Relaxed structures: Pm-3m BaZrO3(100) on Fm-3m HfO2(111)

3 cells of BaZrO3(100) on 5 of HfO2(111), with [011] along [1-21]; the film is strained by +4.0% and +0.1% in the plane and −0.7% along its normal. The learned potential PET-MAD placed the film on the substrate, for up to three pairs of terminations. DFT then relaxed up to 6 Å on each side of the interface, with the rest of the substrate held and the rest of the film rigid, and the same atoms of each slab alone.

The interface (15 Ba, 35 Hf, 115 O and 15 Zr atoms), relaxed in r2SCAN+rVV10:
180
Lattice="0 6.1702 0 -8.9059 -3.0851 0 0 0 53.76" pbc="T T F"
O -8.904 -1.029 6.868
O -5.342 -1.029 6.868
O -7.123 2.056 6.868
O -3.56 2.056 6.868
O -1.779 5.142 6.868
Hf -7.128 -0.006 7.667
Hf -3.565 -0.006 7.667
Hf -5.346 3.079 7.667
Hf -1.784 3.079 7.667
Hf -0.003 6.164 7.667
O -7.124 -2.058 8.399
O -8.905 1.027 8.399
O -5.343 1.027 8.399
O -1.78 1.027 8.399
O -3.561 4.112 8.399
O -7.125 -0.002 9.801
O -3.562 -0.002 9.801
O -5.343 3.083 9.801
O -1.781 3.083 9.801
O 0 6.168 9.801
Hf -7.131 -2.059 10.543
Hf -5.35 1.026 10.543
Hf -1.787 1.026 10.543
Hf -3.569 4.111 10.543
Hf -0.006 4.111 10.543
O -5.344 -1.03 11.271
O -7.125 2.055 11.271
O -3.563 2.055 11.271
O 0 2.055 11.271
O -1.782 5.14 11.271
O -7.125 -2.057 12.738
O -5.343 1.028 12.738
O -1.781 1.028 12.738
O -3.562 4.114 12.738
O 0 4.114 12.738
Hf -5.343 -1.028 13.465
Hf -7.125 2.057 13.465
Hf -3.562 2.057 13.465
Hf 0 2.057 13.465
Hf -1.781 5.142 13.465
O -7.125 0 14.193
O -3.562 0 14.193
O 0 0 14.193
O -5.343 3.085 14.193
O -1.781 3.085 14.193
O -5.343 -1.028 15.647
O -7.125 2.057 15.647
O -3.562 2.057 15.647
O 0 2.057 15.647
O -1.781 5.142 15.647
Hf -7.125 0 16.374
Hf -3.562 0 16.374
Hf 0 0 16.374
Hf -5.343 3.085 16.374
Hf -1.781 3.085 16.374
O -7.125 -2.057 17.101
O -5.343 1.028 17.101
O -1.781 1.028 17.101
O -3.562 4.114 17.101
O 0 4.114 17.101
O -7.125 0 18.556
O -3.562 0 18.556
O 0 0 18.556
O -5.343 3.085 18.556
O -1.781 3.085 18.556
Hf -7.125 -2.057 19.283
Hf -5.343 1.028 19.283
Hf -1.781 1.028 19.283
Hf -3.562 4.114 19.283
Hf 0 4.114 19.283
O -5.343 -1.028 20.01
O -7.125 2.057 20.01
O -3.562 2.057 20.01
O 0 2.057 20.01
O -1.781 5.142 20.01
O -7.089 -2.104 21.395
O -1.786 0.982 21.506
O -5.346 1.062 21.505
O -3.533 4.048 21.509
O -0.024 4.247 21.456
Hf -0.009 2.111 22.107
Hf -5.484 -0.995 22.249
Hf -7.115 2.033 22.193
Hf -3.478 2.052 22.238
Hf -1.846 5.064 22.231
O -7.248 -0.029 22.819
O -3.659 -0.085 22.902
O -8.7 -2.873 23.036
O -5.368 3.087 23.014
O -1.637 3.078 22.967
O -3.454 1.996 24.344
O -1.724 5.456 24.324
O -5.531 -0.953 24.411
O -7.159 1.918 24.528
Hf -3.68 -0.079 24.984
Hf -8.839 3.014 25.028
Hf -5.252 2.984 25.058
O -0.026 1.968 25.179
Hf -7.095 -0.022 25.75
Hf -1.872 2.882 25.807
O -3.584 4.109 25.794
O -5.234 1.06 25.992
O -6.663 -2.182 26.231
O -0.181 4.362 26.163
O -2.43 0.937 26.347
O -7.366 -0.125 27.73
O -1.748 2.919 27.814
Zr -6.113 -2.033 28.27
Zr -3.309 1.029 28.253
Zr -0.239 4.463 28.289
O -4.725 2.676 28.421
O -4.593 -0.467 28.467
O -1.673 -0.361 28.633
O -7.704 2.791 28.556
O -6.331 -1.72 30.281
Ba -6.189 1.092 30.256
Ba -0.249 1.18 30.34
O -3.076 1.359 30.263
O -0.164 3.891 30.25
Ba -3.181 4.166 30.253
Zr -6.177 -1.932 32.344
O -4.659 -0.393 32.314
O -1.7 -0.396 32.287
Zr -3.2 1.151 32.337
O -7.667 2.691 32.3
O -4.711 2.689 32.318
O -1.72 2.702 32.442
Zr -0.227 4.21 32.36
O -7.642 -0.382 32.475
O -6.168 -1.932 34.414
Ba -6.168 1.153 34.414
O -3.199 1.153 34.414
Ba -0.231 1.153 34.414
Ba -3.199 4.238 34.414
O -0.231 4.238 34.414
Zr -6.168 -1.932 36.496
O -7.652 -0.389 36.496
O -4.684 -0.389 36.496
O -1.715 -0.389 36.496
Zr -3.199 1.153 36.496
O -7.652 2.696 36.496
O -4.684 2.696 36.496
O -1.715 2.696 36.496
Zr -0.231 4.238 36.496
O -6.168 -1.932 38.579
Ba -6.168 1.153 38.579
O -3.199 1.153 38.579
Ba -0.231 1.153 38.579
Ba -3.199 4.238 38.579
O -0.231 4.238 38.579
Zr -6.168 -1.932 40.661
O -7.652 -0.389 40.661
O -4.684 -0.389 40.661
O -1.715 -0.389 40.661
Zr -3.199 1.153 40.661
O -7.652 2.696 40.661
O -4.684 2.696 40.661
O -1.715 2.696 40.661
Zr -0.231 4.238 40.661
O -6.169 -1.935 42.729
Ba -6.164 1.156 42.703
O -3.2 1.15 42.729
Ba -0.227 1.156 42.703
Ba -3.195 4.241 42.703
O -0.232 4.235 42.729
O -7.654 -0.391 44.837
O -4.685 -0.391 44.838
O -1.717 -0.391 44.837
O -7.653 2.694 44.838
O -4.686 2.694 44.837
O -1.716 2.694 44.838
Zr -6.163 -1.927 44.869
Zr -3.194 1.158 44.869
Zr -0.226 4.243 44.869
Ba -6.157 1.166 46.7
Ba -0.22 1.166 46.7
Ba -3.189 4.251 46.7
O -6.177 -1.944 46.886
O -3.208 1.141 46.886
O -0.24 4.227 46.886

The strained slab of Pm-3m BaZrO3(100) alone (15 Ba, 45 O and 15 Zr atoms), relaxed in r2SCAN+rVV10:
75
Lattice="0 6.1702 0 -8.9059 -3.0851 0 0 0 32" pbc="T T F"
Zr -6.175 -1.926 6.721
O -7.659 -0.392 6.704
O -4.691 -0.391 6.703
O -1.721 -0.391 6.704
Zr -3.206 1.159 6.721
O -7.66 2.694 6.704
O -4.69 2.694 6.704
O -1.723 2.694 6.704
Zr -0.237 4.244 6.721
Ba -6.175 1.155 8.581
Ba -0.238 1.155 8.581
Ba -3.206 4.24 8.581
O -6.175 -1.929 8.674
O -3.207 1.155 8.674
O -0.238 4.24 8.674
Zr -6.175 -1.929 10.781
O -7.66 -0.386 10.776
O -4.691 -0.387 10.776
O -1.723 -0.387 10.776
Zr -3.206 1.156 10.781
O -7.66 2.699 10.775
O -4.692 2.698 10.775
O -1.723 2.698 10.775
Zr -0.237 4.241 10.781
O -6.175 -1.929 12.833
Ba -6.175 1.156 12.833
O -3.207 1.156 12.833
Ba -0.238 1.156 12.833
Ba -3.207 4.241 12.833
O -0.238 4.241 12.833
Zr -6.175 -1.929 14.916
O -7.66 -0.386 14.916
O -4.691 -0.386 14.916
O -1.722 -0.386 14.916
Zr -3.207 1.156 14.916
O -7.66 2.699 14.916
O -4.691 2.699 14.916
O -1.722 2.699 14.916
Zr -0.238 4.241 14.916
O -6.175 -1.929 16.998
Ba -6.175 1.156 16.998
O -3.207 1.156 16.998
Ba -0.238 1.156 16.998
Ba -3.207 4.241 16.998
O -0.238 4.241 16.998
Zr -6.175 -1.929 19.081
O -7.66 -0.386 19.081
O -4.691 -0.386 19.081
O -1.722 -0.386 19.081
Zr -3.207 1.156 19.081
O -7.66 2.699 19.081
O -4.691 2.699 19.081
O -1.722 2.699 19.081
Zr -0.238 4.241 19.081
O -6.176 -1.932 21.149
Ba -6.171 1.159 21.122
O -3.208 1.153 21.149
Ba -0.234 1.159 21.122
Ba -3.203 4.244 21.122
O -0.239 4.238 21.149
Zr -6.17 -1.924 23.288
O -7.662 -0.388 23.256
O -4.692 -0.388 23.257
O -1.724 -0.388 23.256
Zr -3.202 1.161 23.288
O -7.661 2.697 23.257
O -4.693 2.697 23.256
O -1.723 2.697 23.257
Zr -0.233 4.246 23.288
Ba -6.165 1.169 25.119
Ba -0.228 1.169 25.119
Ba -3.196 4.254 25.119
O -6.184 -1.941 25.305
O -3.216 1.144 25.305
O -0.247 4.229 25.305

The interface (15 Ba, 35 Hf, 115 O and 15 Zr atoms), relaxed in r2SCAN+rVV10:
180
Lattice="0 6.1702 0 -8.9059 -3.0851 0 0 0 53.76" pbc="T T F"
O -8.904 -1.029 6.78
O -5.342 -1.029 6.78
O -7.123 2.056 6.78
O -3.56 2.056 6.78
O -1.779 5.142 6.78
Hf -7.128 -0.006 7.578
Hf -3.565 -0.006 7.578
Hf -5.346 3.079 7.578
Hf -1.784 3.079 7.578
Hf -0.003 6.164 7.578
O -7.124 -2.058 8.311
O -8.905 1.027 8.311
O -5.343 1.027 8.311
O -1.78 1.027 8.311
O -3.561 4.112 8.311
O -7.125 -0.002 9.712
O -3.562 -0.002 9.712
O -5.343 3.083 9.712
O -1.781 3.083 9.712
O 0 6.168 9.712
Hf -7.131 -2.059 10.454
Hf -5.35 1.026 10.454
Hf -1.787 1.026 10.454
Hf -3.569 4.111 10.454
Hf -0.006 4.111 10.454
O -5.344 -1.03 11.182
O -7.125 2.055 11.182
O -3.563 2.055 11.182
O 0 2.055 11.182
O -1.782 5.14 11.182
O -7.125 -2.057 12.649
O -5.343 1.028 12.649
O -1.781 1.028 12.649
O -3.562 4.114 12.649
O 0 4.114 12.649
Hf -5.343 -1.028 13.377
Hf -7.125 2.057 13.377
Hf -3.562 2.057 13.377
Hf 0 2.057 13.377
Hf -1.781 5.142 13.377
O -7.125 0 14.104
O -3.562 0 14.104
O 0 0 14.104
O -5.343 3.085 14.104
O -1.781 3.085 14.104
O -5.343 -1.028 15.558
O -7.125 2.057 15.558
O -3.562 2.057 15.558
O 0 2.057 15.558
O -1.781 5.142 15.558
Hf -7.125 0 16.285
Hf -3.562 0 16.285
Hf 0 0 16.285
Hf -5.343 3.085 16.285
Hf -1.781 3.085 16.285
O -7.125 -2.057 17.012
O -5.343 1.028 17.012
O -1.781 1.028 17.012
O -3.562 4.114 17.012
O 0 4.114 17.012
O -7.125 0 18.467
O -3.562 0 18.467
O 0 0 18.467
O -5.343 3.085 18.467
O -1.781 3.085 18.467
Hf -7.125 -2.057 19.194
Hf -5.343 1.028 19.194
Hf -1.781 1.028 19.194
Hf -3.562 4.114 19.194
Hf 0 4.114 19.194
O -5.343 -1.028 19.921
O -7.125 2.057 19.921
O -3.562 2.057 19.921
O 0 2.057 19.921
O -1.781 5.142 19.921
O -1.781 0.957 21.342
O -7.099 -2.091 21.406
O -5.371 0.992 21.405
O -8.858 1.108 21.394
O -3.61 4.194 21.395
Hf -5.348 -1.025 22.073
Hf -7.122 2.059 22.075
Hf -3.478 2.072 22.136
Hf -0.083 2.07 22.138
Hf -1.78 5.113 22.157
O -1.78 3.08 22.558
O -7.197 -0.049 22.849
O -5.273 3.034 22.845
O -3.496 0.076 22.925
O -0.065 0.073 22.926
O -5.316 -0.998 24.198
O -7.153 2.089 24.203
O -0.156 2.142 24.403
O -3.404 2.151 24.401
O -1.781 4.971 24.391
Hf -7.157 -0.007 24.882
Hf -5.31 3.08 24.877
Hf -8.89 -3.068 24.994
Hf -3.58 0.019 24.989
O -7.092 -1.981 25.729
O -5.369 1.105 25.721
Hf -1.786 3.111 25.727
O -1.785 0.844 25.963
O -8.733 1.086 25.964
O -3.738 4.18 25.965
O -1.79 3.1 27.736
O -4.793 -0.113 28.35
O -7.771 2.987 28.349
Ba -4.826 3.373 28.35
Ba -1.807 0.09 28.445
Ba -7.714 0.276 28.36
O -3.274 1.629 30.245
Zr -4.793 0.125 30.288
O -0.358 1.628 30.26
Zr -7.741 3.208 30.291
O -3.271 4.639 30.294
O -0.358 4.638 30.303
O -6.276 -1.477 30.42
O -6.261 1.61 30.414
Zr -1.814 3.161 30.354
O -4.705 0.016 32.427
Ba -7.727 0.104 32.416
Ba -1.815 0.062 32.443
O -7.833 3.101 32.429
O -1.82 3.116 32.367
Ba -4.81 3.191 32.416
O -6.269 -1.489 34.478
Zr -4.785 0.054 34.478
O -6.269 1.597 34.478
O -3.3 1.597 34.478
O -0.332 1.597 34.478
Zr -7.753 3.139 34.478
Zr -1.816 3.139 34.478
O -3.3 4.682 34.478
O -0.332 4.682 34.478
Ba -7.753 0.054 36.561
O -4.785 0.054 36.561
Ba -1.816 0.054 36.561
O -7.753 3.139 36.561
Ba -4.785 3.139 36.561
O -1.816 3.139 36.561
O -6.269 -1.489 38.643
Zr -4.785 0.054 38.643
O -6.269 1.597 38.643
O -3.3 1.597 38.643
O -0.332 1.597 38.643
Zr -7.753 3.139 38.643
Zr -1.816 3.139 38.643
O -3.3 4.682 38.643
O -0.332 4.682 38.643
Ba -7.753 0.054 40.726
O -4.785 0.054 40.726
Ba -1.816 0.054 40.726
O -7.753 3.139 40.726
Ba -4.785 3.139 40.726
O -1.816 3.139 40.726
O -6.268 -1.49 42.788
Zr -4.789 0.05 42.778
O -6.271 1.593 42.787
O -3.299 1.596 42.788
O -0.333 1.593 42.787
Zr -7.757 3.135 42.778
Zr -1.82 3.135 42.778
O -3.302 4.678 42.787
O -0.331 4.681 42.788
O -4.779 0.053 44.887
O -7.748 3.138 44.887
O -1.811 3.138 44.887
Ba -7.756 0.053 44.982
Ba -1.818 0.053 44.982
Ba -4.787 3.138 44.982
Zr -4.789 0.048 46.843
Zr -7.758 3.134 46.843
Zr -1.82 3.134 46.843
O -6.263 -1.487 46.864
O -6.263 1.592 46.862
O -3.294 1.598 46.864
O -0.326 1.593 46.862
O -3.295 4.678 46.862
O -0.326 4.683 46.864

The strained slab of Pm-3m BaZrO3(100) alone (15 Ba, 45 O and 15 Zr atoms), relaxed in r2SCAN+rVV10:
75
Lattice="0 6.1702 0 -8.9059 -3.0851 0 0 0 32" pbc="T T F"
O -4.807 -0.115 6.709
O -1.835 2.965 6.707
O -7.758 3.414 6.708
Ba -7.737 -0.043 6.873
Ba -1.811 0.228 6.877
Ba -4.773 3.308 6.877
Zr -4.785 0.105 8.72
O -6.273 1.624 8.674
Zr -7.75 3.164 8.717
Zr -1.809 3.191 8.716
O -0.328 4.706 8.665
O -6.267 -1.466 8.832
O -3.313 1.614 8.759
O -0.338 1.62 8.826
O -3.289 4.703 8.753
O -4.79 0.077 10.847
O -7.76 3.119 10.845
O -1.819 3.164 10.845
Ba -7.753 0.072 10.887
Ba -1.817 0.103 10.884
Ba -4.782 3.186 10.883
O -6.271 -1.466 12.914
Zr -4.786 0.076 12.914
O -6.271 1.619 12.914
O -3.302 1.619 12.914
O -0.334 1.619 12.914
Zr -7.755 3.162 12.914
Zr -1.818 3.162 12.914
O -3.302 4.704 12.914
O -0.334 4.704 12.914
Ba -7.755 0.077 14.997
O -4.786 0.076 14.997
Ba -1.818 0.077 14.997
O -7.755 3.162 14.997
Ba -4.786 3.162 14.997
O -1.818 3.162 14.997
O -6.271 -1.466 17.079
Zr -4.786 0.076 17.079
O -6.271 1.619 17.079
O -3.302 1.619 17.079
O -0.334 1.619 17.079
Zr -7.755 3.162 17.079
Zr -1.818 3.162 17.079
O -3.302 4.704 17.079
O -0.334 4.704 17.079
Ba -7.755 0.077 19.161
O -4.786 0.076 19.161
Ba -1.818 0.077 19.161
O -7.755 3.162 19.161
Ba -4.786 3.162 19.161
O -1.818 3.162 19.161
O -6.27 -1.467 21.223
Zr -4.79 0.072 21.213
O -6.273 1.616 21.222
O -3.301 1.618 21.223
O -0.335 1.616 21.222
Zr -7.759 3.157 21.213
Zr -1.822 3.157 21.213
O -3.304 4.701 21.222
O -0.333 4.703 21.223
O -4.781 0.076 23.323
O -7.75 3.161 23.323
O -1.813 3.161 23.323
Ba -7.758 0.075 23.418
Ba -1.82 0.075 23.418
Ba -4.789 3.16 23.418
O -6.265 -1.464 25.299
Zr -4.791 0.071 25.279
O -6.265 1.615 25.298
O -3.296 1.621 25.299
O -0.328 1.615 25.298
Zr -7.76 3.156 25.279
Zr -1.822 3.156 25.279
O -3.297 4.7 25.298
O -0.328 4.706 25.299
